Relaxed structures: Im-3m Mo(110) on Pnma SrSnO3(001)

6 cells of Mo(110) on 1 of SrSnO3(001), with [1-1-1] along [100]; the film is strained by +4.9% and +4.8% in the plane and −4.0% along its normal. The learned potential PET-MAD placed the film on the substrate, for up to three pairs of terminations. DFT then relaxed up to 6 Å on each side of the interface, with the rest of the substrate held and the rest of the film rigid, and the same atoms of each slab alone.

The interface (Mo36O42Sn14Sr14), relaxed in r2SCAN+rVV10:
106
Lattice="5.7189 0 0 0 8.081 0 0 0 44.8" pbc="T T F"
O 1.72 4.113 6.603
O 1.72 8.008 6.604
O 5.391 2.02 7.18
Sr 2.829 2.022 7.32
Sr 2.865 6.062 7.522
Sn 0.104 0.051 7.688
Sn 0.104 3.989 7.687
O 5.427 6.061 7.779
O 4.044 0.218 8.741
O 4.045 3.822 8.742
O 1.123 0.256 9.409
O 1.123 3.783 9.409
O 2.738 6.06 10.054
Sn 2.858 -0.001 10.449
Sn 2.857 4.04 10.449
Sr 5.521 2.021 10.502
Sr 0.133 6.061 10.5
O 2.976 2.02 10.836
O 4.475 4.323 11.707
O 4.475 7.799 11.707
O 1.615 4.323 12.082
O 1.615 7.799 12.082
O 0.071 2.02 12.944
Sn 0 0 13.324
Sn 0 4.04 13.324
Sr 3.007 6.061 13.295
Sr 2.712 2.02 13.353
O 5.648 6.061 13.704
O 4.103 0.282 14.566
O 4.103 3.758 14.566
O 1.244 0.282 14.941
O 1.244 3.758 14.941
O 2.789 6.061 15.803
Sn 2.859 0 16.183
Sr 5.571 2.02 16.154
Sn 2.859 4.04 16.183
Sr 0.148 6.061 16.212
O 2.93 2.02 16.564
O 4.475 4.323 17.425
O 4.475 7.799 17.425
O 1.615 4.323 17.8
O 1.615 7.799 17.8
O 0.071 2.02 18.662
Sn 0 0 19.042
Sn 0 4.04 19.042
Sr 3.007 6.061 19.013
Sr 2.712 2.02 19.071
O 5.648 6.061 19.423
O 4.103 0.282 20.284
O 4.103 3.758 20.284
O 1.223 0.256 20.654
O 1.226 3.787 20.671
O 2.799 6.049 21.562
Sr 5.611 2.018 21.875
Sn 2.865 4.031 21.894
Sr 0.08 6.045 21.937
Sn 2.838 8.063 21.869
O 2.94 2.004 22.133
O 4.4 4.32 23.316
O 4.329 7.798 23.312
O 1.579 4.225 23.498
O 1.493 7.827 23.462
O 0.001 2 24.357
Sr 2.906 1.904 24.525
Sr 2.874 6.06 24.546
Sn 5.718 0.026 24.941
Sn 0.081 3.974 24.952
O 2.337 0.474 26.425
O 3.324 3.236 26.436
O 4.138 5.939 26.552
Mo 0.186 5.098 27.613
Mo 4.08 7.747 27.613
Mo 1.983 2.288 27.703
Mo 4.944 2.464 27.71
Mo 2.902 4.87 27.73
Mo 1 7.753 27.732
Mo 0.084 0.991 29.772
Mo 2.978 0.983 29.757
Mo 1.029 3.689 29.812
Mo 3.898 3.667 29.764
Mo 4.822 6.343 29.792
Mo 1.999 6.402 29.752
Mo 1.982 2.319 31.916
Mo 4.839 2.312 31.939
Mo 0.079 5.008 31.91
Mo 2.931 5.011 31.938
Mo 1.032 7.693 31.895
Mo 3.899 7.702 31.921
Mo 0.071 0.971 34.041
Mo 2.93 0.971 34.041
Mo 1.024 3.664 34.041
Mo 3.884 3.664 34.041
Mo 1.977 6.358 34.041
Mo 4.837 6.358 34.041
Mo 1.982 2.316 36.217
Mo 4.841 2.316 36.217
Mo 0.075 5.01 36.217
Mo 2.935 5.01 36.217
Mo 1.028 7.704 36.217
Mo 3.888 7.704 36.217
Mo 0.074 0.969 38.212
Mo 2.933 0.969 38.212
Mo 1.027 3.663 38.212
Mo 3.886 3.663 38.212
Mo 1.98 6.357 38.212
Mo 4.84 6.357 38.212

The strained slab of Im-3m Mo(110) alone (Mo36), relaxed in r2SCAN+rVV10:
36
Lattice="5.7189 0 0 0 8.081 0 0 0 24" pbc="T T F"
Mo 2.01 2.263 6.781
Mo 4.87 2.263 6.781
Mo 0.104 4.956 6.781
Mo 2.963 4.956 6.781
Mo 1.057 7.65 6.781
Mo 3.917 7.65 6.781
Mo 0.103 0.916 8.759
Mo 2.963 0.916 8.759
Mo 1.056 3.61 8.759
Mo 3.916 3.61 8.759
Mo 2.009 6.303 8.759
Mo 4.869 6.303 8.759
Mo 2.009 2.263 10.93
Mo 4.869 2.263 10.93
Mo 0.103 4.957 10.93
Mo 2.962 4.957 10.93
Mo 1.056 7.65 10.93
Mo 3.916 7.65 10.93
Mo 0.102 0.917 13.052
Mo 2.961 0.917 13.052
Mo 1.055 3.611 13.052
Mo 3.914 3.611 13.052
Mo 2.008 6.304 13.052
Mo 4.868 6.304 13.052
Mo 2.012 2.263 15.228
Mo 4.872 2.263 15.228
Mo 0.106 4.957 15.228
Mo 2.966 4.957 15.228
Mo 1.059 7.65 15.228
Mo 3.919 7.65 15.228
Mo 0.104 0.916 17.223
Mo 2.964 0.916 17.223
Mo 1.058 3.61 17.223
Mo 3.917 3.61 17.223
Mo 2.011 6.303 17.223
Mo 4.87 6.303 17.223

The interface (Mo36O42Sn14Sr14), relaxed in r2SCAN+rVV10:
106
Lattice="5.7189 0 0 0 8.081 0 0 0 46.08" pbc="T T F"
O 3.877 4.15 7.135
O 1.741 7.946 7.237
O 0.167 2.074 7.9
Sr 2.769 2.086 8.033
Sr 2.857 6.077 8.228
Sn 5.439 4.011 8.325
Sn 0.165 0.056 8.364
O 5.6 6.061 8.571
O 4.072 0.272 9.345
O 1.373 3.887 9.635
O 4.222 3.526 9.81
O 1.148 0.187 10.107
O 2.856 6.059 10.755
Sn 2.881 0.006 11.139
Sr 5.653 2.052 11.172
Sn 2.849 4.03 11.152
Sr 0.142 6.07 11.18
O 2.812 2.007 11.564
O 4.475 4.323 12.399
O 4.475 7.799 12.399
O 1.615 4.323 12.773
O 1.615 7.799 12.773
O 0.071 2.02 13.635
Sn 0 0 14.015
Sr 2.712 2.02 14.045
Sn 0 4.04 14.015
Sr 3.007 6.061 13.986
O 5.648 6.061 14.396
O 4.103 0.282 15.258
O 4.103 3.758 15.258
O 1.244 0.282 15.632
O 1.244 3.758 15.632
O 2.789 6.061 16.494
Sr 5.571 2.02 16.845
Sn 2.859 0 16.875
Sn 2.859 4.04 16.875
Sr 0.148 6.061 16.904
O 2.93 2.02 17.255
O 4.475 4.323 18.117
O 4.475 7.799 18.117
O 1.615 4.323 18.492
O 1.615 7.799 18.492
O 0.071 2.02 19.353
Sn 0 0 19.734
Sn 0 4.04 19.734
Sr 3.007 6.061 19.705
Sr 2.712 2.02 19.763
O 5.648 6.061 20.114
O 4.103 0.282 20.976
O 4.103 3.758 20.976
O 1.229 0.261 21.356
O 1.228 3.779 21.355
O 2.748 6.06 22.235
Sr 5.578 2.034 22.52
Sn 2.843 4.04 22.579
Sr 0.109 6.03 22.625
Sn 2.861 8.068 22.584
O 2.928 2.006 22.858
O 4.376 4.326 23.887
O 4.421 7.712 23.993
O 1.551 4.256 24.238
O 1.62 7.847 24.219
O 5.546 1.983 24.955
Sr 2.937 2.063 25.276
Sr 3.004 6.027 25.261
Sn 0.088 0.061 25.591
Sn 0.009 3.91 25.648
O 1.493 3.005 26.975
O 2.933 0.582 27.202
O 4.407 6.261 27.282
Mo 4.588 4.415 28.308
Mo 0.985 1.574 28.365
Mo 2.185 4.218 28.436
Mo 0.193 7.048 28.419
Mo 4.136 1.581 28.516
Mo 2.865 7.01 28.462
Mo 4.928 0.25 30.516
Mo 3.02 2.945 30.494
Mo 0.163 3.019 30.494
Mo 1.073 5.646 30.473
Mo 2.038 0.303 30.555
Mo 3.934 5.703 30.566
Mo 1.097 1.649 32.642
Mo 4.909 4.334 32.644
Mo 3.983 1.63 32.666
Mo 2.06 4.324 32.657
Mo 0.17 7.006 32.672
Mo 3.008 7.015 32.665
Mo 2.062 0.288 34.784
Mo 4.922 0.288 34.784
Mo 0.156 2.981 34.784
Mo 3.015 2.981 34.784
Mo 1.109 5.675 34.784
Mo 3.969 5.675 34.784
Mo 1.113 1.634 36.959
Mo 3.973 1.634 36.959
Mo 2.067 4.327 36.959
Mo 4.926 4.327 36.959
Mo 0.16 7.021 36.959
Mo 3.02 7.021 36.959
Mo 2.065 0.287 38.955
Mo 4.924 0.287 38.955
Mo 0.159 2.98 38.955
Mo 3.018 2.98 38.955
Mo 1.112 5.674 38.955
Mo 3.971 5.674 38.955
